Relaxed structures: P-6m2 GaSe(0001) on R-3c NaNO3(0001)

7 cells of GaSe(0001) on 4 of NaNO3(0001), with [5-4-10] along [1-210]; the film is strained by +1.2% and +1.2% in the plane and −0.8% along its normal. The learned potential PET-MAD placed the film on the substrate, for up to three pairs of terminations. DFT then relaxed up to 6 Å on each side of the interface, with the rest of the substrate held and the rest of the film rigid, and the same atoms of each slab alone.

The interface (56 Ga, 28 N, 28 Na, 84 O and 56 Se atoms), relaxed in r2SCAN+rVV10:
252
Lattice="-10.0689 0 0 5.0344 -8.7199 0 0 0 64" pbc="T T F"
O -2.838 -8.644 7.015
N -2.511 -7.435 7.045
O -1.306 -7.105 6.978
O -5.356 -4.284 7.015
N -5.028 -3.075 7.045
O -3.823 -2.745 6.978
O -3.401 -6.561 7.171
O -5.918 -2.201 7.171
Na -2.733 -4.518 8.057
Na -5.25 -0.158 8.057
Na -4.811 -8.519 8.258
Na -7.328 -4.159 8.258
O 0.628 -4.703 9.206
O -1.889 -0.343 9.206
O 0.612 -6.869 9.366
N 0.002 -5.78 9.378
O -1.905 -2.509 9.366
N -2.515 -1.42 9.378
O -6.295 -5.821 9.539
O -8.812 -1.461 9.539
O -1.23 -5.746 9.563
O -3.748 -1.386 9.563
N -5.052 -5.797 9.7
O -4.44 -4.712 9.73
N -7.57 -1.437 9.7
O -6.958 -0.352 9.73
O -4.43 -6.872 9.83
O -6.947 -2.512 9.83
Na 2.481 -7.324 10.823
Na -0.036 -2.964 10.823
Na -2.459 -7.198 11.003
Na -4.976 -2.838 11.003
O 1.869 -5.455 12.18
O -0.648 -1.095 12.18
O -3.814 -8.716 12.282
N 0.03 -8.708 12.309
O 4.365 -7.654 12.297
O -0.574 -7.616 12.286
O -6.332 -4.356 12.282
O -1.237 -4.371 12.265
N 2.487 -4.367 12.252
N -2.487 -4.348 12.309
O -3.091 -3.256 12.286
O 1.848 -3.294 12.297
O -3.755 -0.011 12.265
N -0.03 -0.007 12.252
O -3.128 -5.417 12.359
O -5.645 -1.057 12.359
Na -5.034 -5.813 13.652
Na 0 -5.813 13.652
Na -7.552 -1.453 13.652
Na -2.517 -1.453 13.652
O -1.888 -8.356 14.982
O 3.146 -8.356 14.982
O -3.775 -7.267 14.982
N -2.517 -7.267 14.982
O 1.259 -7.267 14.982
N 2.517 -7.267 14.982
O -1.888 -6.177 14.982
O 3.146 -6.177 14.982
O -4.405 -3.996 14.982
O 0.629 -3.996 14.982
O -6.293 -2.907 14.982
N -5.035 -2.907 14.982
O -1.258 -2.907 14.982
N 0 -2.907 14.982
O -4.405 -1.817 14.982
O 0.629 -1.817 14.982
Na -2.517 -4.36 16.311
Na 2.517 -4.36 16.311
Na -5.035 0 16.311
Na 0 0 16.311
O -5.664 -6.903 17.641
O -0.629 -6.903 17.641
N -5.034 -5.813 17.641
O -3.776 -5.813 17.641
N 0 -5.813 17.641
O 1.258 -5.813 17.641
O -5.664 -4.724 17.641
O -0.629 -4.724 17.641
O -8.181 -2.543 17.641
O -3.146 -2.543 17.641
N -7.552 -1.453 17.641
O -6.293 -1.453 17.641
N -2.517 -1.453 17.641
O -1.259 -1.453 17.641
O -8.181 -0.364 17.641
O -3.146 -0.364 17.641
Na -2.517 -7.267 18.971
Na 2.517 -7.267 18.971
Na -5.035 -2.907 18.971
Na 0 -2.907 18.971
O -4.459 -7.653 20.223
O -1.274 -0.068 20.247
O -1.846 -5.45 20.315
O 3.115 -5.423 20.286
O 1.236 -4.354 20.347
O -3.715 -4.346 20.311
N 2.487 -4.341 20.293
O -6.96 -3.257 20.253
O 0.626 -1.1 20.322
N -0.024 -0.031 20.264
O -1.21 -8.711 20.366
N -2.466 -4.365 20.365
O -4.368 -1.083 20.366
N -4.995 0 20.399
O 0.668 -7.638 20.48
O -1.826 -3.293 20.47
Na -5.058 -5.842 21.551
Na -7.6 -1.492 21.675
Na 0.014 -5.729 21.798
Na -2.453 -1.432 21.789
O 3.726 -7.404 22.765
O -3.122 -6.106 22.824
O -5.659 -3.97 22.8
O -3.166 -8.273 22.859
N -2.527 -7.205 22.927
N -5.033 -2.898 22.942
O -5.649 -1.81 22.917
N 2.519 -7.347 23.072
O -1.285 -7.219 23.094
O 1.925 -6.25 23.145
O 1.269 -3.002 23.076
O -3.792 -2.902 23.121
N 0.032 -2.943 23.244
O -0.561 -1.843 23.204
O 1.901 -8.413 23.328
O -0.615 -4.006 23.451
Na -5.177 -0.084 24.358
Na -4.907 -8.491 24.481
Na -2.694 -4.489 24.472
Na -7.291 -4.426 24.471
O -6.057 -6.391 25.31
N -4.946 -5.809 25.419
O -3.892 -6.489 25.482
O -4.888 -4.558 25.472
O -6.966 -2.454 25.549
N -7.669 -1.417 25.54
O -7.118 -0.288 25.498
O -8.918 -1.5 25.603
Se -3.269 -8.165 28.425
Se 0.338 -6.92 28.428
Se -2.54 -4.429 28.418
Se 1.06 -3.198 28.43
Se -5.407 -1.933 28.425
Se -1.817 -0.689 28.428
Se -6.144 -5.674 28.48
Ga -5.408 -7.756 29.582
Ga -1.832 -6.515 29.56
Ga 1.764 -5.255 29.59
Ga -4.698 -4.003 29.57
Ga -1.094 -2.773 29.564
Ga -7.575 -1.519 29.559
Ga -3.979 -0.282 29.571
Ga -5.415 -7.757 32.01
Ga -1.817 -6.506 31.999
Ga 1.775 -5.265 32.014
Ga -4.69 -4.013 32.004
Ga -1.099 -2.77 32.001
Ga -7.57 -1.527 31.998
Ga -3.973 -0.278 32.005
Se -3.255 -8.169 33.138
Se 0.341 -6.923 33.138
Se -6.132 -5.678 33.138
Se -2.536 -4.432 33.138
Se 1.06 -3.186 33.138
Se -5.413 -1.94 33.138
Se -1.817 -0.695 33.138
Se -1.1 -8.583 36.383
Se 2.496 -7.338 36.383
Se -3.976 -6.092 36.383
Se -0.381 -4.846 36.383
Se -6.853 -3.601 36.383
Se -3.257 -2.355 36.383
Se 0.339 -1.109 36.383
Ga -3.258 -8.168 37.522
Ga 0.338 -6.923 37.522
Ga -6.135 -5.677 37.522
Ga -2.539 -4.431 37.522
Ga 1.057 -3.186 37.522
Ga -5.416 -1.94 37.522
Ga -1.82 -0.694 37.522
Ga -3.258 -8.17 39.954
Ga 0.338 -6.924 39.954
Ga -6.135 -5.678 39.954
Ga -2.539 -4.433 39.954
Ga 1.057 -3.187 39.954
Ga -5.416 -1.941 39.954
Ga -1.82 -0.696 39.954
Se -1.101 -8.584 41.092
Se 2.495 -7.339 41.092
Se -3.977 -6.093 41.092
Se -0.381 -4.847 41.092
Se -6.854 -3.601 41.092
Se -3.258 -2.356 41.092
Se 0.338 -1.11 41.092
Se -3.254 -8.168 44.334
Se 0.342 -6.922 44.334
Se -6.131 -5.676 44.334
Se -2.535 -4.431 44.334
Se 1.061 -3.185 44.334
Se -5.411 -1.939 44.334
Se -1.816 -0.694 44.334
Ga -5.413 -7.753 45.471
Ga -1.817 -6.507 45.471
Ga 1.779 -5.262 45.471
Ga -4.694 -4.016 45.471
Ga -1.098 -2.77 45.471
Ga -7.571 -1.524 45.471
Ga -3.974 -0.279 45.471
Ga -5.413 -7.755 47.902
Ga -1.817 -6.509 47.902
Ga 1.78 -5.263 47.902
Ga -4.693 -4.017 47.902
Ga -1.097 -2.772 47.902
Ga -7.57 -1.526 47.902
Ga -3.974 -0.28 47.902
Se -3.255 -8.169 49.039
Se 0.341 -6.923 49.039
Se -6.132 -5.678 49.039
Se -2.536 -4.432 49.039
Se 1.06 -3.186 49.039
Se -5.413 -1.94 49.039
Se -1.817 -0.695 49.039
Se -1.1 -8.583 52.285
Se 2.496 -7.338 52.285
Se -3.976 -6.092 52.285
Se -0.381 -4.846 52.285
Se -6.853 -3.601 52.285
Se -3.257 -2.355 52.285
Se 0.339 -1.109 52.285
Ga -3.257 -8.169 53.425
Ga 0.339 -6.923 53.425
Ga -6.134 -5.678 53.425
Ga -2.538 -4.432 53.425
Ga 1.058 -3.186 53.425
Ga -5.415 -1.94 53.425
Ga -1.819 -0.695 53.425
Ga -3.26 -8.168 55.867
Ga 0.336 -6.922 55.867
Ga -6.137 -5.677 55.867
Ga -2.541 -4.431 55.867
Ga 1.055 -3.185 55.867
Ga -5.418 -1.939 55.867
Ga -1.822 -0.694 55.867
Se -1.101 -8.582 57.008
Se 2.495 -7.336 57.008
Se -3.978 -6.09 57.008
Se -0.382 -4.845 57.008
Se -6.855 -3.599 57.008
Se -3.259 -2.353 57.008
Se 0.337 -1.108 57.008

The strained slab of P-6m2 GaSe(0001) alone (56 Ga and 56 Se atoms), relaxed in r2SCAN+rVV10:
112
Lattice="-10.0689 0 0 5.0344 -8.7199 0 0 0 43.2" pbc="T T F"
Se -3.261 -8.168 7.304
Se 0.335 -6.923 7.304
Se -6.138 -5.677 7.304
Se -2.542 -4.431 7.304
Se 1.054 -3.186 7.304
Se -5.419 -1.94 7.304
Se -1.823 -0.694 7.304
Ga -5.42 -7.754 8.444
Ga -1.824 -6.508 8.444
Ga 1.772 -5.263 8.444
Ga -4.701 -4.017 8.444
Ga -1.105 -2.771 8.444
Ga -7.578 -1.526 8.444
Ga -3.981 -0.28 8.444
Ga -5.418 -7.755 10.885
Ga -1.822 -6.51 10.885
Ga 1.774 -5.264 10.885
Ga -4.699 -4.018 10.885
Ga -1.103 -2.772 10.885
Ga -7.576 -1.527 10.885
Ga -3.98 -0.281 10.885
Se -3.26 -8.169 12.025
Se 0.336 -6.924 12.025
Se -6.137 -5.678 12.025
Se -2.541 -4.432 12.025
Se 1.055 -3.187 12.025
Se -5.418 -1.941 12.025
Se -1.822 -0.695 12.025
Se -1.105 -8.584 15.271
Se 2.491 -7.338 15.271
Se -3.981 -6.093 15.271
Se -0.385 -4.847 15.271
Se -6.858 -3.601 15.271
Se -3.262 -2.356 15.271
Se 0.334 -1.11 15.271
Ga -3.263 -8.169 16.409
Ga 0.333 -6.923 16.409
Ga -6.14 -5.678 16.409
Ga -2.544 -4.432 16.409
Ga 1.052 -3.186 16.409
Ga -5.421 -1.94 16.409
Ga -1.825 -0.695 16.409
Ga -3.263 -8.17 18.842
Ga 0.333 -6.925 18.842
Ga -6.14 -5.679 18.842
Ga -2.544 -4.433 18.842
Ga 1.052 -3.188 18.842
Ga -5.421 -1.942 18.842
Ga -1.825 -0.696 18.842
Se -1.106 -8.585 19.979
Se 2.49 -7.339 19.979
Se -3.983 -6.093 19.979
Se -0.387 -4.848 19.979
Se -6.859 -3.602 19.979
Se -3.263 -2.356 19.979
Se 0.333 -1.111 19.979
Se -3.259 -8.168 23.221
Se 0.337 -6.923 23.221
Se -6.136 -5.677 23.221
Se -2.54 -4.431 23.221
Se 1.056 -3.186 23.221
Se -5.417 -1.94 23.221
Se -1.82 -0.694 23.221
Ga -5.418 -7.754 24.358
Ga -1.822 -6.508 24.358
Ga 1.774 -5.262 24.358
Ga -4.699 -4.016 24.358
Ga -1.103 -2.771 24.358
Ga -7.576 -1.525 24.358
Ga -3.979 -0.279 24.358
Ga -5.418 -7.755 26.79
Ga -1.822 -6.509 26.79
Ga 1.775 -5.264 26.79
Ga -4.698 -4.018 26.79
Ga -1.102 -2.772 26.79
Ga -7.575 -1.527 26.79
Ga -3.979 -0.281 26.79
Se -3.26 -8.169 27.926
Se 0.336 -6.924 27.926
Se -6.137 -5.678 27.926
Se -2.541 -4.432 27.926
Se 1.055 -3.187 27.926
Se -5.418 -1.941 27.926
Se -1.822 -0.695 27.926
Se -1.105 -8.584 31.172
Se 2.491 -7.338 31.172
Se -3.981 -6.093 31.172
Se -0.385 -4.847 31.172
Se -6.858 -3.601 31.172
Se -3.262 -2.356 31.172
Se 0.334 -1.11 31.172
Ga -3.262 -8.17 32.313
Ga 0.334 -6.924 32.313
Ga -6.139 -5.678 32.313
Ga -2.543 -4.433 32.313
Ga 1.053 -3.187 32.313
Ga -5.42 -1.941 32.313
Ga -1.824 -0.695 32.313
Ga -3.265 -8.169 34.754
Ga 0.331 -6.923 34.754
Ga -6.142 -5.677 34.754
Ga -2.546 -4.431 34.754
Ga 1.05 -3.186 34.754
Ga -5.423 -1.94 34.754
Ga -1.827 -0.694 34.754
Se -1.107 -8.583 35.896
Se 2.49 -7.337 35.896
Se -3.983 -6.091 35.896
Se -0.387 -4.845 35.896
Se -6.86 -3.6 35.896
Se -3.264 -2.354 35.896
Se 0.332 -1.108 35.896

The strained slab of P-6m2 GaSe(0001) alone (56 Ga and 56 Se atoms), relaxed in r2SCAN+rVV10:
112
Lattice="-10.0689 0 0 5.0344 -8.7199 0 0 0 43.2" pbc="T T F"
Se 3.742 -7.724 7.307
Se -2.732 -6.478 7.305
Se 0.865 -5.232 7.306
Se -5.608 -3.986 7.306
Se -2.012 -2.742 7.306
Se -8.484 -1.494 7.305
Se -4.889 -0.25 7.306
Ga -2.012 -8.554 8.447
Ga 1.582 -7.31 8.447
Ga -4.89 -6.063 8.447
Ga -1.294 -4.819 8.447
Ga -7.767 -3.572 8.447
Ga -4.171 -2.327 8.447
Ga -0.575 -1.082 8.447
Ga -2.011 -8.556 10.888
Ga 1.585 -7.31 10.888
Ga -4.888 -6.065 10.889
Ga -1.292 -4.819 10.889
Ga -7.765 -3.574 10.888
Ga -4.169 -2.328 10.889
Ga -0.573 -1.082 10.887
Se 3.743 -7.724 12.029
Se -2.73 -6.479 12.029
Se 0.866 -5.233 12.029
Se -5.606 -3.987 12.029
Se -2.01 -2.742 12.029
Se -8.483 -1.496 12.029
Se -4.887 -0.25 12.029
Se -2.006 -8.554 15.271
Se 1.59 -7.308 15.271
Se -4.883 -6.062 15.271
Se -1.287 -4.817 15.271
Se -7.76 -3.571 15.271
Se -4.164 -2.325 15.271
Se -0.568 -1.08 15.271
Ga -4.165 -8.139 16.408
Ga -0.569 -6.893 16.408
Ga 3.027 -5.647 16.408
Ga -3.446 -4.402 16.408
Ga 0.15 -3.156 16.408
Ga -6.323 -1.91 16.408
Ga -2.727 -0.665 16.408
Ga -4.165 -8.14 18.84
Ga -0.569 -6.895 18.84
Ga 3.027 -5.649 18.84
Ga -3.446 -4.403 18.84
Ga 0.151 -3.158 18.84
Ga -6.322 -1.912 18.84
Ga -2.726 -0.666 18.84
Se -2.007 -8.555 19.976
Se 1.589 -7.309 19.976
Se -4.884 -6.063 19.976
Se -1.288 -4.818 19.976
Se -7.761 -3.572 19.976
Se -4.165 -2.326 19.976
Se -0.569 -1.081 19.976
Se 3.744 -7.724 23.222
Se -2.729 -6.478 23.222
Se 0.867 -5.232 23.222
Se -5.606 -3.987 23.222
Se -2.01 -2.741 23.222
Se -8.482 -1.495 23.222
Se -4.886 -0.249 23.222
Ga -2.011 -8.554 24.36
Ga 1.585 -7.309 24.36
Ga -4.887 -6.063 24.36
Ga -1.291 -4.817 24.36
Ga -7.764 -3.572 24.36
Ga -4.168 -2.326 24.36
Ga -0.572 -1.08 24.36
Ga -2.01 -8.556 26.793
Ga 1.586 -7.31 26.793
Ga -4.887 -6.064 26.793
Ga -1.291 -4.819 26.793
Ga -7.764 -3.573 26.793
Ga -4.168 -2.327 26.793
Ga -0.572 -1.081 26.793
Se 3.743 -7.724 27.93
Se -2.73 -6.479 27.93
Se 0.866 -5.233 27.93
Se -5.606 -3.987 27.93
Se -2.01 -2.742 27.93
Se -8.483 -1.496 27.93
Se -4.887 -0.25 27.93
Se -2.006 -8.554 31.172
Se 1.59 -7.308 31.172
Se -4.883 -6.062 31.172
Se -1.287 -4.817 31.172
Se -7.76 -3.571 31.172
Se -4.164 -2.325 31.172
Se -0.568 -1.08 31.172
Ga -4.164 -8.139 32.313
Ga -0.568 -6.894 32.313
Ga 3.028 -5.648 32.313
Ga -3.445 -4.402 32.313
Ga 0.151 -3.156 32.313
Ga -6.322 -1.911 32.313
Ga -2.726 -0.665 32.313
Ga -4.166 -8.138 34.754
Ga -0.57 -6.893 34.754
Ga 3.026 -5.647 34.754
Ga -3.447 -4.401 34.754
Ga 0.149 -3.155 34.754
Ga -6.324 -1.91 34.754
Ga -2.728 -0.664 34.754
Se -2.008 -8.552 35.895
Se 1.589 -7.307 35.895
Se -4.884 -6.061 35.895
Se -1.288 -4.815 35.895
Se -7.761 -3.57 35.895
Se -4.165 -2.324 35.895
Se -0.569 -1.078 35.895
